Relaxed structures: I-43d Sc4C3(110) on F-43m InP(110)

2 cells of Sc4C3(110) on 3 of InP(110), with [001] along [1-1-2]; the film is strained by +0.2% and +0.2% in the plane and +0.1% along its normal. The learned potential PET-MAD placed the film on the substrate, for up to three pairs of terminations. DFT then relaxed up to 6 Å on each side of the interface, with the rest of the substrate held and the rest of the film rigid, and the same atoms of each slab alone.

The interface (54 C, 33 In, 33 P and 72 Sc atoms), relaxed in r2SCAN+rVV10:
192
Lattice="4.162 5.886 0 -8.3241 5.886 0 0 0 57.6" pbc="T T F"
P -2.083 4.235 6.508
P 2.079 4.235 6.508
P -2.083 10.121 6.508
In -4.165 5.468 7.169
In -0.003 5.468 7.169
In -4.165 11.354 7.169
In -2.078 2.93 8.729
In -6.24 8.816 8.729
In -2.078 8.816 8.729
P 0.002 1.466 8.829
P -4.16 7.352 8.829
P 0.002 7.352 8.829
P -2.08 4.383 10.863
P 2.082 4.383 10.863
In -4.16 5.865 10.923
In 0.002 5.865 10.923
P -2.08 10.269 10.863
In -4.16 11.752 10.923
P 0 1.472 12.969
In -2.081 2.943 12.969
In 2.081 2.943 12.969
P -4.162 7.357 12.969
P 0 7.357 12.969
In -2.081 8.829 12.969
In 0 0 15.05
P -6.243 4.414 15.05
P -2.081 4.415 15.05
P 2.081 4.415 15.05
In -4.162 5.886 15.05
In 0 5.886 15.05
P 0 1.472 17.131
In -2.081 2.943 17.131
In 2.081 2.943 17.131
P -4.162 7.357 17.131
P 0 7.357 17.131
In -2.081 8.829 17.131
In 0 0 19.212
P -6.243 4.414 19.212
P -2.081 4.415 19.212
P 2.081 4.415 19.212
In -4.162 5.886 19.212
In 0 5.886 19.212
P 0 1.472 21.293
In -2.081 2.943 21.293
In 2.081 2.943 21.293
P -4.162 7.357 21.293
P 0 7.357 21.293
In -2.081 8.829 21.293
P 2.021 4.423 23.295
P -6.23 4.493 23.334
P -2.057 4.474 23.315
In 4.113 5.842 23.335
In -4.126 5.955 23.468
In -0.006 5.973 23.452
In -6.288 8.687 25.22
In -2.085 3.047 25.384
In -2.033 9.019 25.433
P -0.057 1.284 25.509
P -0.026 7.436 25.529
P -4.113 7.382 25.645
P 1.656 4.401 27.098
P -1.736 4.315 27.512
In -4.332 11.163 27.525
P -2.049 10.09 27.77
In 1.127 6.776 27.905
Sc -2.038 6.901 27.883
Sc -0.044 2.325 27.972
In -5.124 6.702 28.054
Sc -3.736 3.978 29.159
C -0.435 7.463 29.239
C 3.023 6.603 29.284
C -6.618 7.744 29.305
Sc 2.268 4.005 29.608
C -3.43 6.351 29.6
Sc -6.865 5.191 30.398
Sc -0.755 5.216 30.362
Sc -2.016 8.025 30.709
C -2.172 3.611 30.788
C -4.207 9.575 30.799
Sc 0.075 2.09 30.851
Sc -5.031 7.544 30.931
Sc 1.185 7.498 30.865
C 0.975 4.16 31.5
C -5.337 4.074 31.628
Sc -3.384 5.221 31.697
Sc 3.015 5.307 31.899
C -7.325 6.522 32.224
C -1.087 6.538 32.175
C 2.091 7.317 32.942
Sc -1.379 3.553 32.957
C -4.211 7.35 33.007
Sc -3.387 9.408 32.96
Sc 1.82 2.826 33.377
Sc 0.618 5.716 33.437
Sc -0.298 8.688 33.369
Sc -5.609 5.699 33.465
Sc -2.376 6.633 34.036
Sc -0.245 0.811 34.115
C -3.096 4.451 34.104
C 3.147 4.451 34.104
C 0.023 3.35 34.743
C -2.058 9.236 34.743
C -6.225 6.656 35.378
C 0.018 6.656 35.378
Sc -2.376 2.169 35.5
Sc -4.457 8.055 35.5
Sc -4.244 4.816 36.01
Sc -1.121 4.814 36.013
Sc 2 4.816 36.01
Sc -3.202 10.7 36.013
Sc 0.748 2.166 36.522
Sc -1.333 8.052 36.522
C -1.026 0.773 36.645
C -3.107 6.659 36.645
C -3.104 3.345 37.281
C -5.185 9.231 37.281
C -6.224 4.454 37.925
C 0.019 4.454 37.925
Sc -5.493 6.584 38.048
Sc 0.75 6.584 38.048
Sc -1.339 2.767 38.556
Sc -2.377 5.709 38.555
Sc 3.866 5.709 38.555
Sc -3.42 8.653 38.556
Sc -4.456 3.642 39.065
Sc 1.787 3.642 39.065
C 1.066 1.508 39.194
C -1.015 7.394 39.194
C -4.139 6.293 39.832
C 2.104 6.293 39.832
C -2.063 3.713 40.468
C -4.144 9.599 40.468
Sc -6.538 5.112 40.59
Sc -0.295 5.112 40.59
Sc -0.081 1.873 41.1
Sc -5.283 7.757 41.103
Sc -2.162 7.759 41.1
Sc 0.96 7.757 41.103
Sc -3.414 5.109 41.612
Sc 2.829 5.109 41.612
C -5.188 3.716 41.735
C 1.055 3.716 41.735
C -7.266 6.288 42.371
C -1.023 6.288 42.371
C -2.062 1.511 43.015
C -4.143 7.397 43.015
Sc -1.331 3.641 43.138
Sc -3.412 9.527 43.138
Sc 1.785 2.766 43.645
Sc -5.501 5.71 43.646
Sc 0.742 5.71 43.646
Sc -0.296 8.652 43.645
Sc -0.294 0.699 44.155
Sc -2.375 6.585 44.155
C -3.096 4.451 44.283
C 3.147 4.451 44.283
C 0.023 3.35 44.922
C -2.058 9.236 44.922
C -6.225 6.656 45.557
C 0.018 6.656 45.557
Sc -2.376 2.169 45.68
Sc -4.457 8.055 45.68
Sc -4.257 4.79 46.215
Sc -1.116 4.85 46.15
Sc 1.986 4.79 46.215
Sc -3.197 10.736 46.15
Sc 0.74 2.18 46.662
Sc -1.341 8.066 46.662
C -1.033 0.761 46.819
C -3.114 6.647 46.819
C -3.182 3.27 47.565
C -5.263 9.156 47.565
C -6.095 4.42 47.896
C 0.148 4.42 47.896
Sc -5.484 6.597 48.207
Sc 0.759 6.597 48.207
Sc -1.234 2.865 48.668
Sc -3.315 8.751 48.668
Sc -2.452 5.64 48.758
Sc 3.791 5.64 48.758
Sc -4.585 3.583 49.344
Sc 1.658 3.583 49.344
C 0.87 1.391 49.586
C -1.211 7.277 49.586
C -4.26 6.058 49.991
C 1.983 6.058 49.991
C -1.145 3.717 50.655
Sc -6.37 5.625 50.744
Sc -0.127 5.625 50.744
C -3.226 9.603 50.655
Sc -0.849 1.668 51.133
Sc -2.93 7.554 51.133

The strained slab of I-43d Sc4C3(110) alone (54 C and 72 Sc atoms), relaxed in r2SCAN+rVV10:
126
Lattice="4.162 5.886 0 -8.3241 5.886 0 0 0 35.84" pbc="T T F"
Sc -1.276 1.977 6.619
Sc -3.36 7.868 6.618
Sc -4.016 3.984 7.006
Sc 2.222 3.98 7.009
C 0.744 2.4 7.103
C -1.341 8.299 7.102
C -4.331 6.114 7.735
C 1.906 6.112 7.735
C -2.113 3.517 8.152
C -4.196 9.405 8.153
Sc -6.535 4.978 8.37
Sc -0.291 4.98 8.373
Sc -5.348 7.684 8.978
Sc 0.895 7.686 8.979
Sc -0.035 2.035 9.085
Sc -2.116 7.922 9.083
Sc -3.38 5.154 9.514
Sc 2.863 5.155 9.512
C 0.992 3.842 9.85
C -5.252 3.843 9.851
C -7.302 6.222 10.159
C -1.058 6.223 10.159
C -2.068 1.536 10.905
C -4.149 7.421 10.905
Sc -1.303 3.672 11.086
Sc -3.384 9.558 11.086
Sc -5.505 5.719 11.516
Sc 0.739 5.719 11.516
Sc 1.823 2.814 11.599
Sc -0.258 8.7 11.599
Sc -0.287 0.717 12.034
Sc -2.369 6.603 12.033
C -3.091 4.482 12.197
C 3.152 4.482 12.197
C 0.028 3.381 12.836
C -2.053 9.267 12.836
C -6.22 6.687 13.471
C 0.023 6.687 13.471
Sc -2.371 2.201 13.593
Sc -4.452 8.087 13.593
Sc -4.238 4.847 14.104
Sc -1.116 4.845 14.106
Sc 2.005 4.847 14.104
Sc -3.197 10.731 14.106
Sc 0.753 2.198 14.615
Sc -1.328 8.084 14.615
C -1.021 0.804 14.738
C -3.102 6.69 14.738
C -3.099 3.376 15.375
C -5.18 9.262 15.375
C -6.219 4.486 16.018
C 0.024 4.486 16.018
Sc -5.488 6.615 16.141
Sc 0.755 6.615 16.141
Sc -1.334 2.798 16.649
Sc -2.372 5.741 16.648
Sc 3.871 5.741 16.648
Sc -3.415 8.684 16.649
Sc -4.451 3.673 17.159
Sc 1.792 3.673 17.159
C 1.071 1.539 17.287
C -1.01 7.425 17.287
C -4.134 6.324 17.926
C 2.109 6.324 17.926
C -2.058 3.744 18.561
C -4.139 9.63 18.561
Sc -6.533 5.144 18.683
Sc -0.29 5.144 18.683
Sc -0.076 1.904 19.194
Sc -5.278 7.788 19.196
Sc -2.157 7.79 19.194
Sc 0.965 7.788 19.196
Sc -3.409 5.141 19.705
Sc 2.834 5.141 19.705
C -5.184 3.747 19.828
C 1.06 3.747 19.828
C -7.261 6.319 20.465
C -1.018 6.319 20.465
C -2.058 1.543 21.108
C -4.138 7.429 21.108
Sc -1.326 3.672 21.231
Sc -3.407 9.559 21.231
Sc 1.79 2.798 21.738
Sc -5.496 5.741 21.739
Sc 0.747 5.741 21.739
Sc -0.291 8.684 21.738
Sc -0.289 0.73 22.249
Sc -2.37 6.616 22.249
C -3.091 4.482 22.377
C 3.152 4.482 22.377
C 0.028 3.381 23.015
C -2.053 9.267 23.015
C -6.22 6.687 23.651
C 0.023 6.687 23.651
Sc -2.371 2.201 23.773
Sc -4.452 8.087 23.773
Sc -1.111 4.881 24.244
Sc -3.192 10.767 24.244
Sc -4.252 4.822 24.308
Sc 1.991 4.822 24.308
Sc 0.745 2.211 24.755
Sc -1.336 8.097 24.755
C -1.028 0.793 24.912
C -3.109 6.679 24.912
C -3.177 3.301 25.658
C -5.258 9.187 25.658
C -6.09 4.452 25.989
C 0.153 4.452 25.989
Sc -5.479 6.628 26.3
Sc 0.764 6.628 26.3
Sc -1.229 2.897 26.761
Sc -3.311 8.783 26.761
Sc -2.447 5.672 26.851
Sc 3.796 5.672 26.851
Sc -4.58 3.615 27.437
Sc 1.663 3.615 27.437
C 0.875 1.422 27.679
C -1.206 7.308 27.679
C -4.255 6.09 28.084
C 1.988 6.089 28.084
C -1.14 3.748 28.748
C -3.221 9.634 28.748
Sc -6.365 5.656 28.837
Sc -0.122 5.656 28.837
Sc -0.844 1.699 29.227
Sc -2.925 7.585 29.227

The interface (54 C, 33 In, 33 P and 72 Sc atoms), relaxed in r2SCAN+rVV10:
192
Lattice="4.162 5.886 0 -8.3241 5.886 0 0 0 60.48" pbc="T T F"
P -2.083 4.235 7.698
P 2.079 4.235 7.698
P -2.083 10.121 7.698
In -4.165 5.468 8.359
In -0.003 5.468 8.359
In -4.165 11.354 8.359
In -2.078 2.93 9.918
In -6.24 8.816 9.918
In -2.078 8.816 9.918
P 0.002 1.466 10.018
P -4.16 7.352 10.018
P 0.002 7.352 10.018
P -2.08 4.383 12.052
P 2.082 4.383 12.052
In -4.16 5.865 12.112
In 0.002 5.865 12.112
P -2.08 10.269 12.052
In -4.16 11.752 12.112
P 0 1.472 14.158
In -2.081 2.943 14.158
In 2.081 2.943 14.158
P -4.162 7.357 14.158
P 0 7.357 14.158
In -2.081 8.829 14.158
In 0 0 16.239
P -6.243 4.414 16.239
P -2.081 4.415 16.239
P 2.081 4.415 16.239
In -4.162 5.886 16.239
In 0 5.886 16.239
P 0 1.472 18.32
In -2.081 2.943 18.32
In 2.081 2.943 18.32
P -4.162 7.357 18.32
P 0 7.357 18.32
In -2.081 8.829 18.32
In 0 0 20.401
P -6.243 4.414 20.401
P -2.081 4.415 20.401
P 2.081 4.415 20.401
In -4.162 5.886 20.401
In 0 5.886 20.401
P 0 1.472 22.482
In -2.081 2.943 22.482
In 2.081 2.943 22.482
P -4.162 7.357 22.482
P 0 7.357 22.482
In -2.081 8.829 22.482
P -6.231 4.525 24.433
P 2.093 4.472 24.478
In -0.013 0.056 24.577
P -2.12 4.389 24.595
In -4.13 5.945 24.627
In -0.032 5.883 24.635
In -2 8.805 26.318
In -6.162 8.918 26.534
P 0.055 1.57 26.589
In -2.116 2.945 26.695
P -4.073 7.319 26.821
P -0.084 7.196 26.865
P -2.2 10.23 28.412
P 2.183 4.557 28.518
In -8.219 5.997 28.7
In -1.866 6.206 28.73
P -2.342 3.82 29.058
Sc -4.057 8.452 29.28
Sc 1.807 7.139 29.602
In -5.457 5.936 30.078
Sc -0.688 8.901 30.179
Sc 1.069 3.072 30.253
C -2.418 7.398 30.467
C -0.395 1.227 30.611
C -5.395 7.918 31.094
C 0.713 7.67 31.353
C -5.446 4.502 31.848
Sc -1.199 3.058 31.982
C 0.653 4.359 31.994
Sc -3.076 8.996 32.043
Sc -1.086 6.285 32.136
Sc 1.945 6.135 32.427
Sc -7.496 6.33 32.378
Sc -4.141 6.269 32.496
Sc -6.131 8.962 33.031
Sc -4.091 3.089 33.085
C -2.351 4.537 33.162
C -4.352 10.361 33.218
C -0.261 1.851 33.736
C -2.289 7.769 33.677
C -5.404 6.74 34.318
Sc 0.037 4.588 34.439
C 0.845 6.68 34.385
Sc -6.181 4.642 34.492
Sc -1.977 2.486 35.014
Sc -3.015 5.457 35.036
Sc 3.193 5.464 35.029
Sc -4.034 8.407 34.999
Sc 1.123 1.633 35.489
Sc -0.942 7.492 35.482
C -4.397 3.753 35.632
C 1.846 3.753 35.632
C -1.273 4.854 36.271
C -3.354 10.74 36.271
C -1.267 1.548 36.906
C -3.348 7.434 36.906
Sc -5.116 6.035 37.028
Sc 1.127 6.035 37.028
Sc -3.249 3.388 37.539
Sc -0.129 3.39 37.541
Sc -5.33 9.274 37.539
Sc -2.21 9.276 37.541
Sc 0.084 0.152 38.051
Sc -1.997 6.038 38.051
C -6.466 7.431 38.173
C -0.223 7.431 38.173
C -4.388 4.859 38.81
C 1.855 4.859 38.81
C -1.268 3.749 39.453
C -3.349 9.636 39.453
Sc -1.999 1.62 39.576
Sc -4.08 7.506 39.576
Sc 1.128 2.494 40.084
Sc -6.154 5.437 40.084
Sc 0.089 5.437 40.084
Sc -0.953 8.38 40.084
Sc -3.037 4.562 40.594
Sc 3.206 4.562 40.594
C -0.235 0.81 40.722
C -2.316 6.696 40.722
C -5.435 7.797 41.361
C 0.808 7.797 41.361
C -5.429 4.491 41.996
C 0.814 4.491 41.996
Sc -0.954 3.092 42.118
Sc -3.035 8.978 42.118
Sc -7.411 6.331 42.629
Sc -4.291 6.333 42.631
Sc -1.168 6.331 42.629
Sc 1.952 6.333 42.631
Sc -4.078 3.095 43.14
Sc 2.165 3.095 43.14
C -2.304 4.488 43.263
C -4.385 10.374 43.263
C -0.226 1.916 43.9
C -2.307 7.802 43.9
C -5.43 6.692 44.544
C 0.813 6.692 44.544
Sc -6.161 4.563 44.666
Sc 0.082 4.563 44.666
Sc -1.992 2.494 45.174
Sc -3.034 5.438 45.173
Sc 3.209 5.438 45.173
Sc -4.073 8.38 45.174
Sc 1.125 1.619 45.684
Sc -0.956 7.505 45.684
C -4.397 3.753 45.812
C 1.846 3.753 45.812
C -1.273 4.854 46.451
C -3.354 10.74 46.451
C -1.267 1.548 47.086
C -3.348 7.434 47.086
Sc -5.116 6.035 47.208
Sc 1.127 6.035 47.208
Sc -3.236 3.403 47.707
Sc -0.103 3.395 47.672
Sc -5.317 9.289 47.707
Sc -2.184 9.281 47.672
Sc -8.207 5.984 48.232
Sc -1.964 5.984 48.232
C -6.515 7.464 48.268
C -0.272 7.464 48.268
C -4.369 4.87 48.981
C 1.874 4.87 48.981
C -1.232 3.779 49.512
C -3.313 9.665 49.512
Sc -1.934 1.639 49.724
Sc -4.015 7.526 49.724
Sc 1.044 2.457 50.128
Sc -1.037 8.343 50.128
Sc -6.187 5.409 50.529
Sc 0.056 5.409 50.529
Sc -2.989 4.407 50.76
Sc -5.07 10.293 50.76
C -0.235 0.738 50.993
C -2.316 6.624 50.993
C -5.455 7.758 51.428
C 0.788 7.758 51.428
C -4.835 4.541 52.094
C 1.408 4.541 52.094
Sc -4.002 6.519 52.522
Sc 2.241 6.519 52.522
Sc 1.466 2.606 52.832
Sc -0.614 8.492 52.832

The strained slab of I-43d Sc4C3(110) alone (54 C and 72 Sc atoms), relaxed in r2SCAN+rVV10:
126
Lattice="4.162 5.886 0 -8.3241 5.886 0 0 0 36" pbc="T T F"
Sc -4.299 6.617 6.552
Sc 1.941 6.611 6.556
Sc 1.243 2.801 6.84
Sc -0.836 8.689 6.842
C -0.351 1.364 7.248
C -2.431 7.252 7.247
C -5.403 7.775 7.908
C 0.839 7.775 7.91
C -5.446 4.463 8.301
C 0.798 4.465 8.297
Sc -1.114 3.092 8.566
Sc -3.194 8.977 8.567
Sc -7.391 6.289 8.829
Sc -1.147 6.29 8.829
Sc -4.234 6.239 9.224
Sc 2.01 6.24 9.226
Sc -4.077 3.156 9.636
Sc 2.166 3.156 9.634
C -2.271 4.529 9.844
C -4.353 10.415 9.844
C -0.213 1.93 10.334
C -2.293 7.816 10.335
C -5.379 6.674 11.04
C 0.864 6.674 11.041
Sc -6.22 4.588 11.13
Sc 0.023 4.588 11.13
Sc -1.963 2.509 11.628
Sc -4.045 8.395 11.628
Sc -3.018 5.458 11.691
Sc 3.225 5.457 11.691
Sc 1.135 1.633 12.103
Sc -0.946 7.518 12.104
C -4.385 3.754 12.274
C 1.858 3.754 12.274
C -1.261 4.855 12.912
C -3.342 10.741 12.912
C -1.256 1.549 13.547
C -3.337 7.435 13.547
Sc -5.105 6.036 13.67
Sc 1.138 6.036 13.67
Sc -3.237 3.389 14.18
Sc -0.117 3.391 14.183
Sc -5.318 9.275 14.18
Sc -2.198 9.277 14.183
Sc 0.095 0.153 14.692
Sc -1.985 6.039 14.692
C -6.455 7.432 14.815
C -0.211 7.432 14.815
C -4.377 4.86 15.451
C 1.866 4.86 15.451
C -1.256 3.751 16.095
C -3.337 9.636 16.095
Sc -1.988 1.621 16.218
Sc -4.069 7.507 16.218
Sc 1.139 2.495 16.725
Sc -6.142 5.438 16.726
Sc 0.101 5.438 16.726
Sc -0.942 8.382 16.725
Sc -3.025 4.563 17.235
Sc 3.218 4.563 17.235
C -0.223 0.811 17.363
C -2.304 6.697 17.363
C -5.423 7.798 18.002
C 0.82 7.798 18.002
C -5.418 4.492 18.637
C 0.825 4.492 18.637
Sc -0.943 3.093 18.76
Sc -3.024 8.979 18.76
Sc -7.399 6.332 19.27
Sc -4.279 6.334 19.273
Sc -1.156 6.332 19.27
Sc 1.964 6.334 19.273
Sc -4.066 3.096 19.782
Sc 2.176 3.096 19.782
C -2.292 4.489 19.905
C -4.373 10.375 19.905
C -0.215 1.917 20.541
C -2.296 7.803 20.541
C -5.418 6.694 21.185
C 0.825 6.693 21.185
Sc -6.15 4.564 21.308
Sc 0.093 4.564 21.308
Sc -1.98 2.495 21.816
Sc -3.023 5.438 21.815
Sc 3.22 5.439 21.815
Sc -4.061 8.381 21.816
Sc 1.137 1.62 22.325
Sc -0.944 7.506 22.325
C -4.385 3.754 22.453
C 1.858 3.754 22.453
C -1.261 4.855 23.092
C -3.342 10.741 23.092
C -1.256 1.549 23.727
C -3.337 7.435 23.727
Sc -5.105 6.036 23.849
Sc 1.138 6.036 23.849
Sc -3.225 3.404 24.349
Sc -0.092 3.396 24.313
Sc -5.306 9.29 24.349
Sc -2.173 9.282 24.313
Sc -8.195 5.985 24.874
Sc -1.952 5.985 24.874
C -6.504 7.465 24.909
C -0.261 7.465 24.909
C -4.358 4.872 25.622
C 1.885 4.872 25.622
C -1.221 3.78 26.153
C -3.302 9.666 26.153
Sc -1.923 1.641 26.366
Sc -4.004 7.527 26.366
Sc 1.055 2.458 26.77
Sc -1.026 8.344 26.77
Sc -6.175 5.41 27.171
Sc 0.068 5.41 27.171
Sc -2.977 4.408 27.401
Sc -5.058 10.294 27.401
C -0.223 0.739 27.635
C -2.304 6.625 27.635
C -5.444 7.759 28.07
C 0.8 7.759 28.07
C -4.823 4.542 28.735
C 1.42 4.542 28.735
Sc -3.991 6.52 29.163
Sc 2.252 6.52 29.163
Sc 1.478 2.607 29.474
Sc -0.603 8.493 29.474
